Relaxed structures from a DFT study of the aqueous cleavage of the Ga-O bond of Ga(OH)2(H2O)-OIn(OH)2(H2O) (a cluster model of an oxide of In, Ga, Zn or Sn, such as IGZO or ITO) by oxalic acid; 3 further explicit waters

They can include metastable forms and fragments. Learned potentials proposed many of the starting structures.

The reactants' complex (2 C, 1 Ga, 16 H, 1 In and 14 O atoms, singlet), relaxed in B3LYP-D4 in a continuum of water:
34
pbc="F F F"
O 0.205 -1.614 1.056
In -0.207 0.343 1.524
O 0.996 1.371 2.805
O -2.216 0.332 2.311
O -0.517 1.362 -0.3
Ga 0.865 2.112 -1.375
O 1.064 3.849 -0.855
O 2.478 1.183 -0.847
O 0.497 1.651 -3.106
O -1.465 -0.339 -2.178
C -1.076 -1.526 -2.03
O -0.018 -2.039 -2.465
C -2.021 -2.457 -1.245
O -1.699 -2.739 -0.007
O -3.027 -2.91 -1.779
O -3.426 -1.932 2.029
O 3.293 1.792 1.527
O 2.148 -1.421 -0.942
H 0.986 -1.637 0.458
H 0.563 2.199 3.069
H -2.729 -0.543 2.186
H -2.773 1.043 1.951
H 1.771 4.299 -1.343
H 2.407 0.18 -0.897
H -0.138 0.908 -3.076
H 2.826 1.43 0.08
H -1.032 0.762 -0.898
H -0.822 -2.228 0.41
H -2.951 -2.354 1.279
H -4.347 -1.848 1.737
H 3.534 2.729 1.582
H 2.452 1.698 2.062
H 1.467 -1.661 -1.616
H 2.911 -1.996 -1.105

The products' complex (2 C, 1 Ga, 16 H, 1 In and 14 O atoms, singlet), relaxed in B3LYP-D4 in a continuum of water:
34
pbc="F F F"
O 2.473 -3.5 0.153
In 1.661 -1.651 -0.068
O 2.296 -0.444 -1.742
O 3.15 -0.505 1.063
O 0.237 -1.066 1.515
Ga 1.187 2.457 0.198
O 0.489 4.134 0.378
O 2.262 1.844 1.575
O 2.073 2.047 -1.388
O -1.451 0.277 -1.585
C -1.29 1.142 -0.723
O -0.252 1.186 0.06
C -2.386 2.207 -0.489
O -2.063 3.408 -0.638
O -3.515 1.756 -0.168
O -1.898 -2.494 0.793
O -4.009 -0.865 0.401
O -0.17 -2.051 -1.273
H 1.919 -4.151 -0.304
H 1.806 -0.649 -2.556
H 3.401 -0.945 1.891
H 2.811 0.431 1.32
H -0.42 4.082 0.014
H 1.862 1.94 2.452
H 2.229 0.586 -1.607
H 2.908 2.525 -1.504
H -0.038 -0.159 1.24
H -0.592 -1.617 1.412
H -2.213 -3.288 1.25
H -2.695 -1.91 0.655
H -4.561 -1.189 -0.326
H -3.797 0.076 0.162
H -0.574 -1.165 -1.498
H -0.841 -2.449 -0.663

An intermediate (2 C, 1 Ga, 16 H, 1 In and 14 O atoms, singlet), relaxed in B3LYP-D4 in a continuum of water:
34
pbc="F F F"
O -1.662 0.625 -0.925
In -0.787 -1.331 -1.157
O -1.824 -3.074 -1.386
O -0.688 -0.899 -3.355
O -0.537 -1.565 0.989
Ga -0.713 -0.073 2.31
O -2.334 0.518 1.585
O -0.41 -1.102 3.81
O -0.706 1.596 3.64
O 0.507 2.996 1.75
C 0.798 2.056 0.995
O 0.681 0.803 1.267
C 1.305 2.345 -0.427
O 0.42 2.202 -1.33
O 2.487 2.687 -0.588
O 0.891 1.154 -3.757
O 2.191 -2.031 0.963
O 1.392 -1.238 -1.404
H -1.996 0.709 0.031
H -1.973 -3.241 -2.33
H -2.666 1.313 2.026
H -0.08 -0.116 -3.557
H -1.554 -0.679 -3.737
H -0.272 -2.031 3.574
H -0.167 1.43 4.431
H -0.239 2.311 3.127
H -1.028 -2.349 1.283
H -0.927 1.302 -1.048
H 0.831 1.619 -2.882
H 1.821 0.896 -3.852
H 1.228 -2.002 1.173
H 2.435 -2.969 0.988
H 1.713 -0.355 -1.656
H 1.86 -1.503 -0.553

An intermediate (2 C, 1 Ga, 16 H, 1 In and 14 O atoms, singlet), relaxed in B3LYP-D4 in a continuum of water:
34
pbc="F F F"
O -1.545 0.517 -0.903
In -0.513 -1.328 -1.318
O -1.779 -2.926 -1.276
O -0.566 -0.853 -3.511
O -0.355 -1.637 1.081
Ga -0.614 0.048 2.435
O -2.255 0.297 1.607
O -0.154 -0.963 3.888
O -0.745 1.737 3.613
O 0.581 3.047 1.764
C 0.845 2.103 1.007
O 0.712 0.85 1.287
C 1.322 2.384 -0.428
O 0.41 2.251 -1.304
O 2.501 2.722 -0.616
O 0.87 1.321 -3.793
O 2.123 -2.29 1.044
O 1.539 -1.187 -1.264
H -1.882 0.523 0.052
H -2.077 -3.129 -2.176
H -2.744 1.041 1.989
H -0.049 -0.002 -3.69
H -1.464 -0.704 -3.851
H -0.012 -1.892 3.657
H -0.31 1.638 4.477
H -0.235 2.434 3.109
H -0.956 -2.363 1.322
H -0.879 1.264 -0.999
H 0.76 1.761 -2.909
H 0.552 1.964 -4.444
H 0.598 -2.001 1.195
H 2.313 -3.238 0.972
H 1.914 -1.447 -2.119
H 2.097 -1.944 0.103
